Relaxed structures: Pm-3m SrTl(110) on P-4m2 InGaP2(112) [zincblende (110)]

2 cells of SrTl(110) on 1 of InGaP2(112), with [1-10] along [1-10]; the film is strained by −0.5% and −1.2% in the plane and +0.5% along its normal. The learned potential PET-MAD placed the film on the substrate, for up to three pairs of terminations. DFT then relaxed up to 6 Å on each side of the interface, with the rest of the substrate held and the rest of the film rigid, and the same atoms of each slab alone.

The interface (11 Ga, 11 In, 22 P, 10 Sr and 10 Tl atoms), relaxed in r2SCAN+rVV10:
64
Lattice="5.6352 0 0 0 8.0219 0 0 0 48" pbc="T T F"
P 4.179 1.657 6.929
P 3.953 5.893 7.085
In 5.257 3.819 7.592
Ga 5.234 7.747 7.658
In 2.818 1.778 9.105
P 1.402 7.706 9.148
Ga 2.808 5.791 9.181
P 1.413 3.874 9.326
P 4.22 5.732 11.129
Ga 5.616 3.798 11.25
P 4.183 1.892 11.278
In 5.619 7.838 11.254
P 1.409 3.742 13.144
Ga 2.818 1.822 13.229
In 2.818 5.833 13.229
P 1.409 7.925 13.314
P 4.226 1.762 15.149
In 0 3.854 15.234
Ga 0 7.865 15.234
P 4.226 5.945 15.319
In 2.818 1.875 17.24
Ga 2.818 5.886 17.24
P 1.409 7.805 17.155
P 1.409 3.966 17.324
Ga 0 3.906 19.245
P 4.226 5.826 19.16
In 0 7.917 19.245
P 4.226 1.987 19.33
P 1.409 3.846 21.165
P 1.409 0.007 21.335
Ga 2.818 1.927 21.25
In 2.818 5.938 21.25
P 4.21 1.865 23.167
Ga 5.613 7.974 23.244
In 0.009 3.936 23.274
P 4.244 6.036 23.321
Ga 2.821 6 25.21
P 1.402 7.891 25.151
In 2.83 1.952 25.28
P 1.434 4.073 25.377
P 4.038 5.958 27.21
P 4.303 2.04 27.336
Ga 5.61 4.112 27.254
In 0.165 7.878 27.346
Sr 3.055 3.978 29.288
Sr 3.107 7.995 29.345
Tl 0.34 2.013 29.831
Tl 0.367 5.918 29.838
Tl 3.292 5.961 32.234
Tl 3.318 1.97 32.267
Sr 0.491 7.963 32.536
Sr 0.49 3.971 32.557
Tl 0.508 1.959 35.343
Sr 3.325 3.965 35.343
Tl 0.508 5.97 35.343
Sr 3.325 7.976 35.343
Sr 0.505 3.962 38.151
Sr 0.505 7.973 38.151
Tl 3.328 1.958 38.361
Tl 3.328 5.968 38.361
Tl 0.506 1.956 40.925
Tl 0.506 5.967 40.925
Sr 3.323 3.959 41.196
Sr 3.323 7.97 41.196

The strained slab of Pm-3m SrTl(110) alone (10 Sr and 10 Tl atoms), relaxed in r2SCAN+rVV10:
20
Lattice="5.6352 0 0 0 8.0219 0 0 0 25.6" pbc="T T F"
Sr 3.202 3.969 6.957
Sr 3.202 7.98 6.957
Tl 0.384 1.965 7.209
Tl 0.384 5.976 7.209
Tl 3.205 1.966 9.799
Tl 3.205 5.977 9.799
Sr 0.385 3.972 9.987
Sr 0.385 7.983 9.987
Tl 0.385 1.969 12.791
Sr 3.202 3.975 12.791
Tl 0.385 5.98 12.791
Sr 3.202 7.986 12.791
Sr 0.382 3.972 15.599
Sr 0.382 7.983 15.599
Tl 3.205 1.968 15.809
Tl 3.205 5.979 15.809
Tl 0.383 1.966 18.374
Tl 0.383 5.977 18.374
Sr 3.2 3.969 18.643
Sr 3.2 7.98 18.643
